Relaxed structures from a DFT study of these cases:
- S in place of one Pd atom in the top plane of the Pd(111) surface
- S in place of one Pd atom 2.3 Å below the Pd(111) surface
- S in place of one Pd atom 4.5 Å below the Pd(111) surface

They can include metastable forms, forms that only their symmetry keeps from distorting, and reference structures, such as a clean host or a free molecule. Many lattices were held, and may come from another functional. Learned potentials proposed many of the starting structures, and made any amorphous part.

A slab (53 Pd and 1 S atoms), relaxed in rev-vdW-DF2 with the first 18 atoms held:
54
Lattice="8.2915 0 0 -4.1457 7.1806 0 0 0 24.8" pbc="T T F"
Pd 0 1.596 5.5
Pd 2.764 1.596 5.5
Pd 5.528 1.596 5.5
Pd -1.382 3.989 5.5
Pd 1.382 3.989 5.5
Pd 4.146 3.989 5.5
Pd -2.764 6.383 5.5
Pd 0 6.383 5.5
Pd 2.764 6.383 5.5
Pd 1.382 0.798 7.757
Pd 4.146 0.798 7.757
Pd 6.91 0.798 7.757
Pd 0 3.191 7.757
Pd 2.764 3.191 7.757
Pd 5.528 3.191 7.757
Pd -1.382 5.585 7.757
Pd 1.382 5.585 7.757
Pd 4.146 5.585 7.757
Pd 1.379 2.391 10.005
Pd 4.143 2.39 10.003
Pd 6.905 2.392 10.01
Pd -0.006 4.781 10.001
Pd 2.759 4.782 10
Pd 5.526 4.781 10.009
Pd -1.386 7.178 9.999
Pd 1.379 7.176 9.996
Pd 4.143 7.177 10.002
Pd -2.762 6.381 12.25
Pd -0.002 6.375 12.239
Pd 2.76 6.383 12.245
Pd 0 1.594 12.254
Pd 2.767 1.592 12.255
Pd 5.524 1.593 12.256
Pd -1.4 3.977 12.284
Pd 1.377 3.985 12.256
Pd 4.136 3.985 12.257
Pd 1.393 0.806 14.496
Pd 4.164 0.798 14.503
Pd 6.914 0.815 14.499
Pd -0.01 3.2 14.514
Pd 2.755 3.181 14.519
Pd -1.357 5.612 14.504
Pd 1.403 5.583 14.496
Pd 4.153 5.616 14.494
Pd 5.493 3.213 14.552
S 4.535 3.022 16.684
Pd 1.442 7.151 16.744
Pd 0.018 0.072 16.755
Pd 2.83 0.121 16.753
Pd 1.335 2.421 16.752
Pd 6.87 2.433 16.829
Pd 2.853 4.747 16.784
Pd 0.063 4.835 16.762
Pd -2.644 4.999 16.843

A slab (53 Pd and 1 S atoms), relaxed in rev-vdW-DF2 with the first 18 atoms held:
54
Lattice="8.2915 0 0 -4.1457 7.1806 0 0 0 24.8" pbc="T T F"
Pd 0 1.596 5.5
Pd 2.764 1.596 5.5
Pd 5.528 1.596 5.5
Pd -1.382 3.989 5.5
Pd 1.382 3.989 5.5
Pd 4.146 3.989 5.5
Pd -2.764 6.383 5.5
Pd 0 6.383 5.5
Pd 2.764 6.383 5.5
Pd 1.382 0.798 7.757
Pd 4.146 0.798 7.757
Pd 6.91 0.798 7.757
Pd 0 3.191 7.757
Pd 2.764 3.191 7.757
Pd 5.528 3.191 7.757
Pd -1.382 5.585 7.757
Pd 1.382 5.585 7.757
Pd 4.146 5.585 7.757
Pd -1.382 2.393 9.998
Pd 1.381 2.393 9.998
Pd 4.144 2.387 10.014
Pd 0 4.786 9.995
Pd 2.764 4.782 10.001
Pd 5.526 4.782 10.001
Pd -1.379 7.178 10.01
Pd 1.378 7.179 10.01
Pd 4.145 7.177 9.996
Pd -0.005 1.591 12.24
Pd -2.765 6.371 12.243
Pd 2.76 6.371 12.244
Pd 2.772 1.578 12.27
Pd 5.512 1.581 12.268
Pd -1.386 3.981 12.251
Pd 1.384 3.979 12.253
Pd 4.143 3.972 12.265
Pd -0.001 6.391 12.275
Pd 1.367 0.799 14.466
Pd 6.901 0.799 14.471
Pd -0.001 3.198 14.497
Pd -1.38 5.594 14.475
Pd 1.377 5.588 14.478
Pd 4.142 5.589 14.492
Pd 2.773 3.15 14.556
Pd 5.521 3.166 14.555
S 4.174 1.329 15.217
Pd -0.001 0.075 16.74
Pd 2.768 0.087 16.701
Pd 5.526 0.081 16.726
Pd -0.002 4.853 16.749
Pd -1.362 2.472 16.801
Pd 1.361 2.47 16.798
Pd -2.755 4.893 16.764
Pd 2.755 4.888 16.764
Pd 4.145 2.55 17.106

A slab (53 Pd and 1 S atoms), relaxed in rev-vdW-DF2 with the first 18 atoms held:
54
Lattice="8.2915 0 0 -4.1457 7.1806 0 0 0 24.8" pbc="T T F"
Pd 0 1.596 5.5
Pd 2.764 1.596 5.5
Pd 5.528 1.596 5.5
Pd -1.382 3.989 5.5
Pd 1.382 3.989 5.5
Pd 4.146 3.989 5.5
Pd -2.764 6.383 5.5
Pd 0 6.383 5.5
Pd 2.764 6.383 5.5
Pd 1.382 0.798 7.757
Pd 4.146 0.798 7.757
Pd 6.91 0.798 7.757
Pd 0 3.191 7.757
Pd 2.764 3.191 7.757
Pd 5.528 3.191 7.757
Pd -1.382 5.585 7.757
Pd 1.382 5.585 7.757
Pd 4.146 5.585 7.757
Pd 0.001 0 10.005
Pd -1.381 2.396 10.006
Pd 1.383 2.393 9.999
Pd 4.15 2.391 9.998
Pd -2.756 4.791 10.002
Pd 0.006 4.801 10.006
Pd 2.764 4.791 9.998
Pd -1.367 7.176 10.005
Pd 1.375 7.177 10.019
Pd 2.754 1.584 12.236
Pd 5.519 1.587 12.241
Pd 1.371 3.98 12.235
Pd 2.749 6.378 12.239
Pd -0.018 1.586 12.26
Pd -1.369 4.003 12.274
Pd 4.133 3.98 12.251
Pd -2.754 6.387 12.275
S -0.378 6.189 12.815
Pd 1.308 0.776 14.535
Pd 4.064 0.751 14.467
Pd 6.846 0.762 14.5
Pd -0.056 3.142 14.533
Pd 5.447 3.135 14.512
Pd 2.696 3.154 14.492
Pd 1.295 5.541 14.458
Pd 4.053 5.543 14.512
Pd -1.535 5.5 14.656
Pd 2.662 4.744 16.748
Pd 1.295 7.131 16.747
Pd 1.3 2.347 16.796
Pd 4.057 2.33 16.75
Pd 6.822 2.348 16.778
Pd -0.07 4.734 16.825
Pd 5.427 4.73 16.838
Pd -1.463 7.148 16.828
Pd 4.062 7.129 16.779

A slab (53 Pd and 1 S atoms), relaxed in rev-vdW-DF2 with the first 18 atoms held:
54
Lattice="8.2915 0 0 -4.1457 7.1806 0 0 0 24.8" pbc="T T F"
Pd 0 1.596 5.5
Pd 2.764 1.596 5.5
Pd 5.528 1.596 5.5
Pd -1.382 3.989 5.5
Pd 1.382 3.989 5.5
Pd 4.146 3.989 5.5
Pd -2.764 6.383 5.5
Pd 0 6.383 5.5
Pd 2.764 6.383 5.5
Pd 1.382 0.798 7.757
Pd 4.146 0.798 7.757
Pd 6.91 0.798 7.757
Pd 0 3.191 7.757
Pd 2.764 3.191 7.757
Pd 5.528 3.191 7.757
Pd -1.382 5.585 7.757
Pd 1.382 5.585 7.757
Pd 4.146 5.585 7.757
Pd 0.003 0.003 10.001
Pd -1.381 2.394 10.001
Pd 1.385 2.398 10.006
Pd 4.143 2.388 10
Pd -2.764 4.788 10
Pd -0.007 4.798 10.014
Pd 2.758 4.788 10
Pd -1.376 7.173 10.016
Pd 1.367 7.171 10.001
Pd -1.376 3.994 12.238
Pd -2.751 6.388 12.238
Pd 0.023 1.611 12.26
Pd 2.774 1.586 12.251
Pd 5.539 1.593 12.262
Pd 1.371 4.016 12.254
Pd 4.154 3.992 12.251
Pd 2.779 6.395 12.265
S 0.429 6.596 12.758
Pd -1.314 5.618 14.437
Pd 1.418 0.811 14.506
Pd 6.973 0.831 14.548
Pd 0.033 3.211 14.509
Pd 2.805 3.21 14.505
Pd 5.577 3.23 14.507
Pd 4.213 5.601 14.509
Pd 4.198 0.859 14.558
Pd 1.474 5.59 14.574
Pd 0.044 0.017 16.79
Pd 2.8 0.009 16.771
Pd 5.574 0.024 16.831
Pd -1.342 2.417 16.792
Pd 1.425 2.415 16.766
Pd 4.187 2.413 16.786
Pd -2.709 4.814 16.752
Pd 0.029 4.806 16.778
Pd 2.807 4.806 16.793
